Relaxed structures from a DFT study of these cases:
- an O dangling bond (backed by two Hf) with F in place of the O near the interface of amorphous HfO2 on monolayer WSe2
- an O dangling bond (backed by two Hf) near the interface of amorphous HfO2 on monolayer WSe2

They can include metastable forms and reference structures, such as a clean host or a free molecule. Learned potentials proposed many of the starting structures, and made any amorphous part.

A periodic cell (FH7Hf50O103Se32W16), relaxed in r2SCAN+rVV10:
209
Lattice="13.1978 0 0 0 11.4296 0 0 0 20.1295" pbc="T T T"
Se 7.008 3.506 1.549
Se 8.674 6.392 1.543
Se 2.057 0.64 1.634
Se 8.693 0.649 1.556
Se 5.349 0.673 1.615
Se 11.991 0.654 1.596
Se 0.425 3.505 1.589
Se 3.688 3.484 1.619
Se 10.357 3.502 1.553
Se 2.06 6.379 1.614
Se 5.322 6.371 1.569
Se 11.994 6.366 1.579
Se 0.426 9.229 1.603
Se 10.347 9.239 1.576
Se 3.688 9.264 1.632
Se 7.034 9.252 1.576
W 8.69 2.564 3.204
W 7.013 5.427 3.197
W 10.328 5.414 3.211
W 5.364 8.286 3.231
W 8.684 8.291 3.225
W 10.33 11.138 3.25
W 7.042 11.154 3.241
W 2.048 2.546 3.288
W 5.372 2.582 3.261
W 11.97 2.559 3.257
W 0.407 5.41 3.26
W 3.705 5.408 3.257
W 2.064 8.283 3.285
W 11.972 8.266 3.255
W 0.414 11.122 3.293
W 3.715 11.142 3.306
Se 5.413 0.688 4.945
Se 8.686 0.68 4.903
Se 11.956 0.664 4.939
Se 0.395 3.521 4.939
Se 3.7 3.512 4.928
Se 7.067 3.537 4.862
Se 10.306 3.528 4.892
Se 2.049 6.362 4.918
Se 5.377 6.372 4.881
Se 8.667 6.367 4.858
Se 11.947 6.36 4.92
Se 3.739 9.215 4.947
Se 7.028 9.233 4.892
Se 10.318 9.228 4.917
Se 2.057 0.647 4.971
Se 0.406 9.212 4.952
H 2.833 5.686 7.178
O 5.484 3.487 7.262
H 8.345 6.96 7.339
H 0.335 0.343 7.541
O 3.532 6.069 7.724
O 0.069 10.858 7.732
O 0.946 2.111 7.752
O 10.97 2.474 7.81
F 6.125 6.277 7.87
Hf 5.973 1.73 8.048
O 8.274 7.645 8.018
O 3.996 1.004 8.218
O 2.743 9.433 8.175
O 7.97 1.334 8.415
O 13.076 5.034 8.486
Hf 12.665 3.158 8.61
O 1.025 7.644 8.564
Hf 4.995 4.693 8.742
O 11.876 8.61 8.873
O 5.996 11.206 8.939
O 10.604 6.37 8.963
Hf 2.39 1.919 9.062
Hf 3.017 7.57 9.065
Hf 0.622 9.628 9.105
O 3.181 3.857 9.197
O 5.022 8.682 9.174
Hf 4.039 10.54 9.243
Hf 9.892 1.986 9.329
Hf 9.92 8.235 9.281
Hf 12.641 6.702 9.49
Hf 6.668 7.479 9.472
O 8.752 3.704 9.578
O 5.778 2.845 9.687
O 9.837 11.161 9.692
O 2.073 0.017 9.795
O 8.037 9.167 9.825
Hf 7.778 11.208 9.864
O 4.474 6.415 10.051
O 0.798 2.879 10.229
O 6.556 5.329 10.215
O 11.702 1.305 10.28
O 11.274 3.625 10.313
Hf 9.869 5.169 10.553
O 1.931 6.23 10.603
O 2.251 9.064 10.611
O 8.791 7.019 10.738
O 13.022 10.534 10.921
Hf 7.26 3.329 11.007
O 8.365 1.424 11.067
O 3.158 2.146 11.116
Hf 2.283 4.273 11.059
O 13.154 7.939 11.13
O 10.475 8.953 11.185
O 11.53 6.068 11.331
O 4.287 10.776 11.317
Hf 11.12 11.067 11.332
O 6.384 7.856 11.554
O 7.051 10.487 11.681
Hf 12.567 2.607 11.796
Hf 1.665 10.979 11.817
Hf 5.273 6.064 11.899
O 8.816 4.337 12.09
Hf 1.757 7.709 12.097
Hf 8.434 8.721 12.053
O 6.272 1.891 12.279
O 3.77 4.742 12.291
Hf 4.373 1.267 12.386
O 0.798 4.224 12.379
O 3.832 7.82 12.463
O 0.736 1.235 12.639
O 6.289 4.402 12.578
Hf 11.699 7.631 12.614
Hf 5.265 9.376 12.603
O 11.241 1.195 12.756
O 9.365 10.65 12.856
Hf 7.627 0.511 13.107
O 1.351 9.47 13.15
O 2.931 0.16 13.326
O 11.725 3.686 13.327
O 0.443 7.025 13.535
O 9.742 8.052 13.493
O 11.914 9.495 13.643
O 5.584 11.293 13.615
O 7.134 8.922 13.69
O 8.55 2.238 13.78
O 3.673 2.493 13.93
Hf 7.869 4.22 13.927
O 5.256 6.323 14.046
Hf 13.171 5.028 14.126
O 7.989 6.227 14.083
O 11.417 6.186 14.114
Hf 10.514 2.365 14.264
Hf 1.865 1.534 14.44
Hf 4.343 4.341 14.389
O 2.743 5.56 14.576
O 4.794 8.998 14.633
O 0.656 3.11 14.819
Hf 10.241 10.009 14.754
Hf 0.343 9.407 15.04
O 6.279 3.884 15.096
O 9.607 4.246 15.142
Hf 6.644 7.536 15.093
O 7.692 11.337 15.097
Hf 9.748 6.49 15.159
O 10.187 0.626 15.317
Hf 3.506 7.267 15.25
O 1.225 11.234 15.421
Hf 5.632 10.726 15.556
O 2.039 8.556 15.755
O 10.153 8.346 15.933
O 11.927 10.311 15.998
O 11.496 2.575 16.1
O 13.13 5.179 16.143
O 2.286 2.072 16.446
O 7.952 6.818 16.44
O 5.198 7.083 16.407
O 4.245 3.951 16.491
O 6.071 1.126 16.634
O 6.687 9.334 16.589
O 12.869 8.005 16.832
O 4.013 11.06 16.802
Hf 8.316 0.757 16.927
O 8.141 2.838 16.874
Hf 0.237 3.204 16.887
Hf 11.398 0.556 17.148
Hf 6.212 3.385 17.081
O 10.216 5.827 17.087
O 2.953 6.572 17.076
O 9.615 10.588 17.205
Hf 10.097 3.711 17.265
Hf 1.952 0.144 17.39
O 0.089 1.178 17.588
Hf 1.678 7.993 17.821
Hf 10.81 8.889 17.796
Hf 12.372 6.11 17.911
O 9.975 1.673 18.001
Hf 3.22 3.113 18.053
O 6.448 5.129 18.057
O 11.906 4.08 18.166
Hf 4.738 6.477 18.235
O 1.428 3.773 18.338
Hf 8.166 6.42 18.329
O 1.387 9.944 18.287
Hf 5.086 0.494 18.414
O 7.31 0.05 18.534
Hf 7.096 9.427 18.549
O 8.873 8.351 18.601
O 5.227 2.57 18.657
O 11.771 10.518 18.692
O 3.113 1.129 18.767
O 9.01 4.563 18.926
O 0.808 6.605 18.878
O 11.272 7.392 18.945
O 6.461 7.493 18.905
O 3.599 8.085 18.922
H 12.719 10.39 18.892
O 3.635 4.955 19.129
H 4.101 8.916 19.15
H 2.713 5.27 19.229
O 5.268 10.082 19.153
H 8.495 3.977 19.497

A periodic cell (FH7Hf50O103Se32W16), relaxed in HSE06+D3(BJ):
209
Lattice="13.1978 0 0 0 11.4296 0 0 0 20.1295" pbc="T T T"
Se 2.063 0.666 1.636
Se 5.353 0.698 1.622
Se 8.697 0.676 1.561
Se 11.996 0.679 1.598
Se 0.431 3.531 1.594
Se 3.696 3.512 1.625
Se 7.013 3.532 1.558
Se 10.362 3.528 1.562
Se 2.065 6.404 1.619
Se 5.327 6.395 1.581
Se 8.679 6.415 1.555
Se 11.998 6.392 1.584
Se 0.433 9.254 1.609
Se 3.691 9.287 1.637
Se 7.038 9.275 1.586
Se 10.35 9.264 1.583
W 8.693 2.59 3.198
W 11.976 2.584 3.247
W 10.333 5.44 3.205
W 7.019 5.45 3.193
W 5.368 8.312 3.223
W 8.688 8.315 3.217
W 11.978 8.292 3.245
W 7.047 11.178 3.231
W 10.335 11.164 3.239
W 2.056 2.573 3.276
W 5.378 2.608 3.253
W 0.413 5.435 3.251
W 3.71 5.434 3.25
W 2.071 8.307 3.277
W 0.42 11.149 3.281
W 3.719 11.166 3.295
Se 7.07 3.561 4.846
Se 8.672 6.392 4.84
Se 2.062 0.674 4.944
Se 5.416 0.711 4.916
Se 8.69 0.705 4.88
Se 11.961 0.687 4.912
Se 0.404 3.545 4.914
Se 3.707 3.536 4.905
Se 10.313 3.552 4.871
Se 2.054 6.386 4.897
Se 5.382 6.399 4.861
Se 11.953 6.386 4.897
Se 0.411 9.238 4.926
Se 3.742 9.242 4.924
Se 7.033 9.259 4.869
Se 10.323 9.254 4.892
H 2.877 5.728 7.12
O 5.471 3.471 7.265
H 8.327 6.983 7.335
H 0.328 0.322 7.548
O 3.539 6.07 7.728
O 0.073 10.838 7.733
O 0.939 2.107 7.761
O 10.961 2.47 7.816
F 6.146 6.248 7.878
O 8.257 7.657 8.019
Hf 5.961 1.72 8.05
O 3.985 0.995 8.228
O 2.728 9.42 8.195
O 7.957 1.319 8.414
O 13.05 5.03 8.478
Hf 12.654 3.156 8.606
O 1.018 7.629 8.579
Hf 4.991 4.68 8.744
O 11.859 8.586 8.873
O 5.986 11.203 8.94
O 10.579 6.356 8.96
Hf 2.38 1.914 9.07
Hf 3.012 7.559 9.07
Hf 0.615 9.607 9.107
O 3.177 3.851 9.209
O 5.012 8.681 9.163
Hf 4.03 10.535 9.249
Hf 9.876 1.981 9.324
Hf 9.9 8.216 9.289
Hf 12.617 6.693 9.483
Hf 6.643 7.479 9.475
O 8.738 3.69 9.59
O 5.778 2.838 9.683
O 9.819 11.164 9.695
O 2.077 0.014 9.819
O 8.029 9.16 9.835
Hf 7.765 11.202 9.866
O 4.496 6.424 10.039
O 0.786 2.875 10.225
O 6.537 5.309 10.235
O 11.68 1.299 10.285
O 11.264 3.617 10.31
Hf 9.858 5.156 10.55
O 1.962 6.217 10.619
O 2.238 9.057 10.623
O 8.79 7.016 10.741
O 13.002 10.522 10.915
Hf 7.244 3.322 11.019
O 8.344 1.414 11.065
O 3.155 2.154 11.121
Hf 2.284 4.252 11.074
O 13.153 7.914 11.128
O 10.466 8.952 11.189
O 11.513 6.068 11.316
O 4.31 10.764 11.315
Hf 11.101 11.065 11.326
O 6.38 7.852 11.551
O 7.062 10.477 11.693
Hf 12.558 2.584 11.794
Hf 1.632 10.951 11.827
Hf 5.271 6.06 11.905
O 8.793 4.34 12.086
Hf 1.756 7.691 12.098
Hf 8.437 8.72 12.058
O 6.261 1.879 12.286
O 3.776 4.738 12.29
Hf 4.364 1.248 12.381
O 0.789 4.193 12.381
O 3.832 7.814 12.478
O 0.721 1.214 12.642
O 6.277 4.391 12.603
Hf 11.703 7.614 12.614
Hf 5.272 9.367 12.614
O 11.239 1.175 12.76
O 9.367 10.641 12.868
Hf 7.619 0.507 13.112
O 1.343 9.441 13.16
O 2.913 0.154 13.306
O 11.705 3.66 13.314
O 0.442 6.962 13.502
O 9.749 8.06 13.508
O 5.573 11.282 13.617
O 7.139 8.91 13.686
O 11.937 9.454 13.667
O 8.555 2.234 13.768
O 3.671 2.478 13.926
Hf 7.878 4.218 13.932
O 5.28 6.325 14.048
Hf 13.138 4.995 14.111
O 8.002 6.219 14.108
O 11.403 6.173 14.101
Hf 10.509 2.34 14.27
Hf 1.86 1.53 14.434
Hf 4.375 4.32 14.379
O 2.801 5.543 14.593
O 4.819 8.99 14.644
Hf 10.274 9.983 14.745
O 0.634 3.085 14.818
O 6.3 3.876 15.11
O 9.607 4.23 15.147
Hf 6.653 7.539 15.101
Hf 0.359 9.395 15.069
O 7.664 11.36 15.104
Hf 9.752 6.484 15.173
O 10.183 0.602 15.32
Hf 3.535 7.256 15.251
O 1.239 11.23 15.426
Hf 5.63 10.732 15.567
O 2.071 8.55 15.746
O 10.177 8.339 15.949
O 11.932 10.309 16.002
O 11.484 2.558 16.107
O 13.118 5.158 16.124
O 2.278 2.068 16.441
O 5.217 7.074 16.414
O 4.264 3.92 16.486
O 7.968 6.849 16.452
O 6.68 9.352 16.608
O 6.075 1.126 16.659
O 12.927 7.987 16.794
O 4.022 11.072 16.815
Hf 8.308 0.752 16.941
O 8.143 2.828 16.892
Hf 0.229 3.196 16.887
Hf 6.216 3.381 17.093
O 10.206 5.81 17.088
O 2.977 6.581 17.082
Hf 11.392 0.544 17.152
O 9.607 10.592 17.229
Hf 10.097 3.7 17.278
Hf 1.951 0.151 17.392
O 0.083 1.174 17.584
Hf 1.692 7.993 17.813
Hf 10.757 8.898 17.825
Hf 12.384 6.12 17.882
O 9.974 1.666 18.005
Hf 3.222 3.111 18.044
O 6.454 5.134 18.056
O 11.91 4.087 18.154
Hf 4.741 6.48 18.242
O 1.432 3.769 18.322
Hf 8.158 6.419 18.334
O 1.385 9.942 18.266
Hf 5.087 0.499 18.428
O 7.306 0.044 18.551
O 8.859 8.356 18.633
Hf 7.074 9.429 18.571
O 5.224 2.57 18.663
O 11.777 10.505 18.693
O 3.113 1.137 18.765
O 9.005 4.569 18.937
O 0.806 6.61 18.861
O 11.278 7.389 18.918
O 6.463 7.487 18.921
O 3.605 8.082 18.938
H 12.726 10.362 18.853
O 3.638 4.951 19.125
H 2.719 5.261 19.22
H 4.102 8.909 19.164
O 5.262 10.087 19.173
H 8.502 3.993 19.52
